Relaxed structures: RbCuAlN2

Biaxial strain was applied to RbCuAlN2 in the (001) plane. Positive strain is tensile. Indices refer to the conventional cell of the ordered crystal (P-4m2). The atoms and the rest of the lattice relaxed, so that the only stress is the imposed one.

RbCuAlN2 (P-4m2), -1% biaxial strain in the (001) plane, spin-polarized, relaxed in PBE (Quantum ESPRESSO) (doubtful):
{"group": "P-4m2", "cell": {"a": 3.648, "c": 6.381}, "sites": [["Al", "1b", 0.5, 0.5, 0], ["Cu", "1a", 0, 0, 0], ["N", "2g", 0, 0.5, 0.1217], ["Rb", "1d", 0, 0, 0.5]]}

RbCuAlN2 (P-4m2), -0.5% biaxial strain in the (001) plane, spin-polarized, relaxed in PBE (Quantum ESPRESSO) (doubtful):
{"group": "P-4m2", "cell": {"a": 3.666, "c": 6.369}, "sites": [["Al", "1b", 0.5, 0.5, 0], ["Cu", "1a", 0, 0, 0], ["N", "2g", 0, 0.5, 0.1195], ["Rb", "1d", 0, 0, 0.5]]}

RbCuAlN2 (P-4m2), +0.5% biaxial strain in the (001) plane, spin-polarized, relaxed in PBE (Quantum ESPRESSO) (doubtful):
{"group": "P-4m2", "cell": {"a": 3.703, "c": 6.326}, "sites": [["Al", "1b", 0.5, 0.5, 0], ["Cu", "1a", 0, 0, 0], ["N", "2g", 0, 0.5, 0.1145], ["Rb", "1d", 0, 0, 0.5]]}

RbCuAlN2 (P-4m2), +1% biaxial strain in the (001) plane, spin-polarized, relaxed in PBE (Quantum ESPRESSO) (doubtful):
{"group": "P-4m2", "cell": {"a": 3.721, "c": 6.319}, "sites": [["Al", "1b", 0.5, 0.5, 0], ["Cu", "1a", 0, 0, 0], ["N", "2g", 0, 0.5, 0.1114], ["Rb", "1d", 0, 0, 0.5]]}

RbCuAlN2 (P-4m2), +1% biaxial strain in the (001) plane, other dimensions held, spin-polarized, relaxed in PBE (Quantum ESPRESSO) (doubtful):
{"group": "P-4m2", "cell": {"a": 3.721, "c": 6.347}, "sites": [["Al", "1b", 0.5, 0.5, 0], ["Cu", "1a", 0, 0, 0], ["N", "2g", 0, 0.5, 0.1111], ["Rb", "1d", 0, 0, 0.5]]}
